Relaxed surfaces of MnFeCo2 (Pmm2)

Miller indices refer to the conventional cell with roughly a = 2.5 Å, b = 4.0 Å, c = 4.3 Å. A slab's termination, or an adsorbate's site, needn't be the most stable one. Unless it was free, the lattice is the bulk crystal's, which may come from another functional.

A (010) slab (12 Co, 6 Fe and 6 Mn atoms, net moment 12.9 μB), relaxed in r2SCAN with the first 8 atoms held:
24
Lattice="5.1218 0 0 2.5609 4.2951 0 0 0 24.5997" pbc="T T F"
Mn 2.561 0.08 11.268
Mn 5.122 0.053 11.268
Co 3.844 2.181 11.268
Co 6.4 2.181 11.268
Co 1.277 0.728 13.332
Co 3.845 0.728 13.332
Fe 2.561 2.752 13.332
Fe 5.122 2.827 13.332
Mn 2.561 4.241 6.912
Mn 5.122 4.244 7.117
Co 1.266 2.099 7.222
Co 3.856 2.099 7.222
Co 1.269 0.703 9.162
Co 3.853 0.703 9.162
Fe 2.561 2.747 9.211
Fe 5.122 2.836 9.221
Mn 5.122 0.043 15.342
Mn 2.561 0.048 15.403
Co 3.843 2.161 15.434
Co 6.401 2.161 15.434
Co 1.24 0.75 17.413
Co 3.882 0.75 17.413
Fe 2.561 2.864 17.361
Fe 5.122 2.916 17.556

A (001) slab (12 Co, 6 Fe and 6 Mn atoms, net moment 14.2 μB), relaxed in r2SCAN with the first 8 atoms held:
24
Lattice="4.1279 0 0 0 5.1218 0 0 0 25.6442" pbc="T T F"
Mn 0 2.561 11.435
Mn 0 0 11.463
Co 2.064 1.284 12.11
Co 2.064 3.838 12.11
Co 0 1.283 13.563
Co 0 3.839 13.563
Fe 2.064 0 14.135
Fe 2.064 2.561 14.209
Mn 0 2.561 6.946
Mn 0 0 6.954
Co 2.064 1.37 7.836
Co 2.064 3.751 7.836
Co 0 1.312 9.18
Co 0 3.81 9.18
Fe 2.064 0 9.947
Fe 2.064 2.561 9.928
Mn 0 0 15.74
Mn 0 2.561 15.769
Co 2.064 1.285 16.391
Co 2.064 3.836 16.391
Co 0 1.264 17.889
Co 0 3.858 17.889
Fe 2.064 0 18.441
Fe 2.064 2.561 18.358

A (101) slab (12 Co, 6 Fe and 6 Mn atoms, net moment 14 μB), relaxed in r2SCAN with the first 8 atoms held:
24
Lattice="4.1279 0 0 0 5.0006 0 0 0 26.1093" pbc="T T F"
Fe 2.064 3.948 11.539
Co 2.064 1.344 11.605
Co 0 0.095 12.348
Mn 0 2.578 12.356
Fe 2.064 0.195 13.777
Co 2.064 2.652 13.798
Co 0 1.405 14.544
Mn 0 3.865 14.57
Fe 2.064 1.348 7.255
Co 2.064 3.708 7.255
Mn 0 0.018 7.819
Co 0 2.561 7.962
Fe 2.064 2.526 9.378
Co 2.064 4.993 9.363
Co 0 3.789 10.131
Mn 0 1.228 10.156
Fe 2.064 1.572 15.924
Co 2.064 3.96 16.028
Mn 0 0.25 16.757
Co 0 2.718 16.773
Co 2.064 0.122 18.203
Fe 2.064 2.658 18.264
Co 0 3.948 18.816
Mn 0 1.41 19.155

A (111) slab (24 Co, 12 Fe and 12 Mn atoms, net moment 29.3 μB), relaxed in r2SCAN with the first 16 atoms held:
48
Lattice="5.0006 0 0 2.623 9.3547 0 0 0 24.3045" pbc="T T F"
Co 1.218 2.601 11.022
Mn 3.758 2.589 11.046
Co 2.528 7.277 11.026
Mn 5.046 7.273 11.033
Fe 1.053 0.124 11.282
Co 3.656 0.093 11.341
Fe 2.428 4.784 11.316
Co 4.972 4.774 11.335
Mn 2.423 1.561 12.974
Co 4.905 1.565 12.967
Mn 3.758 6.232 12.987
Co 6.219 6.244 12.964
Fe 6.053 3.767 13.224
Co 3.656 3.736 13.282
Fe 2.428 8.427 13.257
Co 4.972 8.416 13.276
Mn 1.383 4.515 6.939
Mn 7.385 9.223 6.899
Co 2.256 0.049 7.218
Co 3.852 4.654 7.206
Fe 5.124 6.929 7.311
Fe 3.618 2.259 7.428
Co 1.148 2.069 7.493
Co 2.595 6.755 7.571
Co 3.739 8.296 9.039
Co 2.498 3.631 9.05
Mn 5.046 3.614 9.111
Mn 6.264 8.347 9.1
Co 6.332 5.801 9.309
Fe 2.435 1.148 9.395
Co 4.956 1.099 9.368
Fe 3.781 5.81 9.375
Mn 1.121 0.499 14.93
Co 3.628 0.521 14.947
Mn 2.397 5.172 14.904
Co 4.886 5.23 14.967
Fe 4.835 2.759 15.195
Co 3.591 7.402 15.227
Fe 6.026 7.408 15.152
Co 2.362 2.691 15.275
Co 5.018 8.851 16.819
Co 3.483 4.152 16.89
Co 2.153 6.317 17.026
Co 1.199 1.663 17.089
Fe 3.606 1.654 17.065
Mn 5.977 4.164 17.052
Fe 4.622 6.45 17.183
Mn 2.533 8.743 17.162
